Relaxed structures: Fm-3m Au(100) on I4/mcm Mo2B(001)

4 cells of Au(100) on 1 of Mo2B(001), with [01-1] along [010]; the film is strained by −4.8% and −4.8% in the plane and +7.1% along its normal. The learned potential PET-MAD placed the film on the substrate, for up to three pairs of terminations. DFT then relaxed up to 6 Å on each side of the interface, with the rest of the substrate held and the rest of the film rigid, and the same atoms of each slab alone.

The interface (Au24B10Mo20), relaxed in r2SCAN+rVV10:
54
Lattice="5.5335 0 0 0 5.5335 0 0 0 38.4" pbc="T T F"
B 2.768 2.764 7.469
B 0 5.533 7.47
Mo 1.824 0.943 8.149
Mo 4.588 1.823 8.15
Mo 0.943 3.709 8.15
Mo 3.711 4.589 8.148
B 2.768 2.766 9.316
B 0 5.533 9.315
Mo 3.714 0.945 10.488
Mo 0.946 1.821 10.489
Mo 4.587 3.715 10.488
Mo 1.819 4.586 10.489
B 0.001 0 11.686
B 2.767 2.766 11.682
Mo 1.826 0.939 12.867
Mo 4.594 1.826 12.871
Mo 0.941 3.707 12.865
Mo 3.707 4.592 12.869
B 2.767 2.766 14.063
B 0.001 5.533 14.069
Mo 3.697 0.932 15.245
Mo 0.937 1.834 15.245
Mo 4.601 3.699 15.245
Mo 1.832 4.596 15.245
B 2.769 2.759 16.391
B 5.527 5.532 16.384
Mo 1.707 1.038 17.578
Mo 4.503 1.727 17.57
Mo 1.06 3.824 17.584
Mo 3.803 4.481 17.574
Au 2.778 2.74 19.657
Au 5.507 5.528 19.659
Au 0.011 2.761 19.958
Au 2.74 5.506 19.959
Au 1.367 1.373 22.071
Au 4.133 1.358 22.06
Au 1.384 4.14 22.078
Au 4.151 4.125 22.066
Au 2.761 2.748 24.263
Au 5.526 2.749 24.268
Au 2.76 5.516 24.268
Au 5.524 5.517 24.264
Au 1.375 1.365 26.458
Au 4.142 1.365 26.458
Au 1.375 4.132 26.458
Au 4.142 4.132 26.458
Au 2.754 2.74 28.673
Au 5.521 2.74 28.673
Au 2.754 5.507 28.673
Au 5.521 5.507 28.673
Au 1.372 1.358 30.9
Au 4.139 1.358 30.9
Au 1.372 4.125 30.9
Au 4.139 4.125 30.9

The strained slab of Fm-3m Au(100) alone (Au24), relaxed in r2SCAN+rVV10:
24
Lattice="5.5335 0 0 0 5.5335 0 0 0 25.6" pbc="T T F"
Au 2.774 2.744 7.289
Au 0.007 2.75 7.29
Au 0.007 5.517 7.289
Au 2.773 5.51 7.289
Au 1.385 1.366 9.487
Au 4.152 1.364 9.486
Au 1.385 4.133 9.486
Au 4.152 4.13 9.487
Au 2.765 2.751 11.685
Au 5.531 2.752 11.686
Au 2.764 5.518 11.686
Au 5.531 5.518 11.686
Au 1.376 1.369 13.899
Au 4.143 1.369 13.899
Au 1.376 4.136 13.899
Au 4.143 4.136 13.899
Au 2.755 2.744 16.114
Au 5.522 2.744 16.114
Au 2.755 5.511 16.114
Au 5.522 5.511 16.114
Au 1.374 1.362 18.341
Au 4.14 1.362 18.341
Au 1.374 4.129 18.341
Au 4.14 4.129 18.341

The interface (Au24B10Mo20), relaxed in r2SCAN+rVV10:
54
Lattice="5.5335 0 0 0 5.5335 0 0 0 38.4" pbc="T T F"
B 2.766 2.764 7.349
Mo 1.793 0.944 8.062
Mo 4.587 1.792 8.063
Mo 0.943 3.737 8.061
Mo 3.739 4.586 8.061
B 2.767 2.766 9.132
B 5.533 0 9.251
Mo 3.699 0.959 10.375
Mo 0.96 1.835 10.375
Mo 4.573 3.7 10.374
Mo 1.832 4.572 10.374
B 0.001 0 11.521
B 2.767 2.766 11.636
Mo 1.827 0.94 12.764
Mo 4.594 1.827 12.764
Mo 0.94 3.706 12.764
Mo 3.706 4.594 12.764
B 2.771 2.764 13.861
B 5.527 0.005 14.045
Mo 0.962 1.856 15.129
Mo 4.573 3.687 15.133
Mo 1.857 4.58 15.129
Mo 3.692 0.986 15.155
B 5.519 0.022 16.154
B 2.791 2.773 16.442
Mo 0.873 3.751 17.393
Mo 1.749 0.919 17.467
Mo 3.771 4.623 17.491
Mo 4.636 1.743 17.572
B 2.709 2.793 18.247
Au 0.282 5.37 19.605
Au 3.104 0.442 19.908
Au 1.117 2.538 19.895
Au 3.953 3.217 19.983
Au 5.023 1.569 22.04
Au 2.208 4.357 22.027
Au 5.013 4.372 22.238
Au 2.257 1.6 22.305
Au 0.852 0.214 24.367
Au 3.625 0.216 24.382
Au 0.87 2.987 24.384
Au 3.641 2.99 24.378
Au 2.246 1.602 26.568
Au 5.013 1.602 26.568
Au 2.246 4.369 26.568
Au 5.013 4.369 26.568
Au 0.858 0.21 28.783
Au 3.625 0.21 28.783
Au 0.858 2.977 28.783
Au 3.625 2.977 28.783
Au 2.244 1.595 31.011
Au 5.01 1.595 31.011
Au 2.244 4.361 31.011
Au 5.01 4.361 31.011

The interface (Au24B10Mo20), relaxed in r2SCAN+rVV10:
54
Lattice="5.5335 0 0 0 5.5335 0 0 0 38.4" pbc="T T F"
Mo 3.805 0.825 7.689
Mo 0.818 1.728 7.686
Mo 4.71 3.8 7.692
Mo 1.728 4.716 7.689
B 2.761 2.766 8.37
B 5.532 5.533 9.001
Mo 1.859 0.998 9.963
Mo 4.535 1.86 9.964
Mo 0.994 3.673 9.963
Mo 3.671 4.54 9.964
B 5.533 5.533 11.025
B 2.768 2.767 11.25
Mo 3.706 0.94 12.344
Mo 0.94 1.827 12.344
Mo 4.594 3.706 12.344
Mo 1.827 4.594 12.344
B 2.765 2.767 13.466
B 0.002 0 13.567
Mo 1.832 0.961 14.719
Mo 4.588 1.827 14.709
Mo 0.948 3.716 14.719
Mo 3.698 4.582 14.709
B 0.009 0.006 15.88
B 2.756 2.775 15.931
Mo 3.689 0.93 17.027
Mo 4.614 3.703 17.027
Mo 0.923 1.835 17.074
Mo 1.835 4.609 17.076
B 2.777 2.764 17.876
B 5.518 5.531 17.879
Au 4.286 2.272 19.495
Au 4 5.038 19.496
Au 1.335 0.457 19.614
Au 1.419 3.224 19.605
Au 2.783 1.568 21.803
Au 5.489 4.319 21.8
Au 0.016 1.558 21.871
Au 2.722 4.339 21.87
Au 1.368 0.207 24.048
Au 4.136 0.182 24.034
Au 4.132 2.949 24.033
Au 1.368 2.974 24.047
Au 2.75 1.58 26.23
Au 5.517 1.58 26.23
Au 2.75 4.347 26.23
Au 5.517 4.347 26.23
Au 1.362 0.188 28.445
Au 4.129 0.188 28.445
Au 1.362 2.955 28.445
Au 4.129 2.955 28.445
Au 2.747 1.573 30.672
Au 5.514 1.573 30.672
Au 2.747 4.34 30.672
Au 5.514 4.34 30.672
